Relaxed structures: Pm-3m ScPt3(110) on P63/mmc LiO(11-20)

2 cells of ScPt3(110) on 1 of LiO(11-20), with [1-10] along [1-100]; the film is strained by −4.4% and −4.8% in the plane and +6.1% along its normal. The learned potential PET-MAD placed the film on the substrate, for up to three pairs of terminations. DFT then relaxed up to 6 Å on each side of the interface, with the rest of the substrate held and the rest of the film rigid, and the same atoms of each slab alone.

The interface (44 Li, 44 O, 30 Pt and 10 Sc atoms), relaxed in r2SCAN+rVV10:
128
Lattice="5.3701 0 0 0 7.5624 0 0 0 44.8" pbc="T T F"
O 1.577 1.129 6.902
Li 3.24 1.89 6.85
O 1.579 2.653 6.896
O 3.803 4.911 6.898
Li 2.137 5.669 6.851
O 3.799 6.433 6.893
Li 5.37 0.001 7.059
Li 0.002 3.781 7.061
O 4.364 1.132 8.337
O 4.367 2.649 8.337
O 1.013 4.912 8.335
O 1.008 6.43 8.336
Li 2.681 0.004 8.366
Li 0.817 1.892 8.439
Li 2.687 3.78 8.368
Li 4.557 5.673 8.438
Li 3.542 1.89 9.938
Li 1.828 5.672 9.938
Li 5.367 0.002 10.001
O 1.757 1.125 9.957
O 1.758 2.655 9.956
Li 5.37 3.781 10.001
O 3.617 4.906 9.955
O 3.615 6.437 9.956
Li 2.685 0 11.485
O 4.475 1.121 11.485
Li 0.895 1.891 11.485
O 4.475 2.66 11.485
Li 2.685 3.781 11.485
O 0.895 4.902 11.485
Li 4.475 5.672 11.485
O 0.895 6.441 11.485
Li 0 0 13.036
O 1.79 1.121 13.036
Li 3.58 1.891 13.036
O 1.79 2.66 13.036
Li 0 3.781 13.036
O 3.58 4.902 13.036
Li 1.79 5.672 13.036
O 3.58 6.441 13.036
Li 2.685 0 14.586
O 4.475 1.121 14.586
Li 0.895 1.891 14.586
O 4.475 2.66 14.586
Li 2.685 3.781 14.586
O 0.895 4.902 14.586
Li 4.475 5.672 14.586
O 0.895 6.441 14.586
Li 0 0 16.136
O 1.79 1.121 16.136
Li 3.58 1.891 16.136
O 1.79 2.66 16.136
Li 0 3.781 16.136
O 3.58 4.902 16.136
Li 1.79 5.672 16.136
O 3.58 6.441 16.136
Li 2.685 0 17.686
O 4.475 1.121 17.686
Li 0.895 1.891 17.686
O 4.475 2.66 17.686
Li 2.685 3.781 17.686
O 0.895 4.902 17.686
Li 4.475 5.672 17.686
O 0.895 6.441 17.686
O 1.821 1.115 19.235
Li 3.603 1.897 19.206
O 1.818 2.642 19.211
Li 5.348 3.792 19.25
Li 1.772 5.611 19.236
O 3.584 4.899 19.326
O 3.557 6.419 19.309
Li 5.341 7.529 19.255
Li 2.596 7.504 20.637
O 4.568 1.148 20.674
Li 0.923 1.931 20.721
O 4.522 2.67 20.69
O 0.809 6.377 20.71
Li 2.684 3.673 20.84
O 0.874 4.855 20.82
Li 4.443 5.646 20.995
Li 3.583 1.43 22.17
Li 0.079 3.503 22.242
Li 1.726 5.831 22.219
O 1.911 2.593 22.291
O 2.642 7.46 22.605
O 3.552 4.955 22.759
Li 1.135 1.012 23.077
O 4.599 2.198 23.516
Sc 2.983 3.338 23.775
Sc 3.483 6.538 24.038
Pt 0.527 2.86 24.941
Pt 0.752 6.492 24.933
Pt 2.031 0.915 26.102
Pt 4.658 0.804 26.157
Pt 2.027 4.582 26.215
Pt 4.638 4.711 26.237
Pt 3.316 6.569 27.64
Sc 0.642 2.734 27.711
Pt 3.338 2.731 27.657
Sc 0.651 6.584 27.71
Pt 1.997 0.872 29.188
Pt 4.662 0.882 29.202
Pt 1.992 4.663 29.166
Pt 4.664 4.657 29.169
Pt 0.647 2.768 30.652
Sc 3.333 2.769 30.653
Pt 0.647 6.549 30.652
Sc 3.333 6.55 30.653
Pt 1.991 0.879 32.143
Pt 4.677 0.878 32.142
Pt 1.991 4.66 32.143
Pt 4.677 4.66 32.142
Sc 0.649 2.768 33.62
Pt 3.334 2.77 33.617
Sc 0.649 6.549 33.62
Pt 3.334 6.551 33.617
Pt 1.992 0.88 35.085
Pt 4.681 0.88 35.085
Pt 1.992 4.661 35.085
Pt 4.681 4.661 35.085
Pt 0.651 2.771 36.571
Sc 3.335 2.77 36.637
Pt 0.651 6.553 36.571
Sc 3.335 6.551 36.637
Pt 2.009 0.881 38.02
Pt 4.672 0.879 38.017
Pt 2.009 4.662 38.02
Pt 4.672 4.66 38.017

The strained slab of Pm-3m ScPt3(110) alone (30 Pt and 10 Sc atoms), relaxed in r2SCAN+rVV10:
40
Lattice="5.3701 0 0 0 7.5624 0 0 0 26.88" pbc="T T F"
Sc 3.328 2.675 6.848
Sc 3.327 6.456 6.848
Pt 0.643 2.675 6.94
Pt 0.643 6.456 6.94
Pt 2.005 0.784 8.182
Pt 4.65 0.784 8.18
Pt 2.005 4.565 8.183
Pt 4.65 4.566 8.182
Pt 3.328 2.675 9.713
Pt 3.328 6.456 9.713
Sc 0.642 2.674 9.751
Sc 0.642 6.456 9.752
Pt 1.985 0.784 11.206
Pt 4.668 0.784 11.206
Pt 1.985 4.565 11.205
Pt 4.668 4.565 11.205
Pt 0.641 2.674 12.68
Sc 3.326 2.675 12.68
Pt 0.641 6.455 12.68
Sc 3.326 6.456 12.68
Pt 1.984 0.785 14.17
Pt 4.671 0.785 14.17
Pt 1.984 4.566 14.17
Pt 4.671 4.566 14.17
Sc 0.643 2.674 15.647
Pt 3.328 2.676 15.645
Sc 0.643 6.456 15.647
Pt 3.328 6.458 15.645
Pt 1.986 0.786 17.113
Pt 4.674 0.786 17.112
Pt 1.986 4.567 17.113
Pt 4.674 4.567 17.112
Pt 0.645 2.678 18.599
Pt 0.645 6.459 18.599
Sc 3.329 2.676 18.665
Sc 3.329 6.458 18.665
Pt 2.003 0.787 20.047
Pt 4.665 0.785 20.044
Pt 2.003 4.569 20.047
Pt 4.665 4.566 20.044
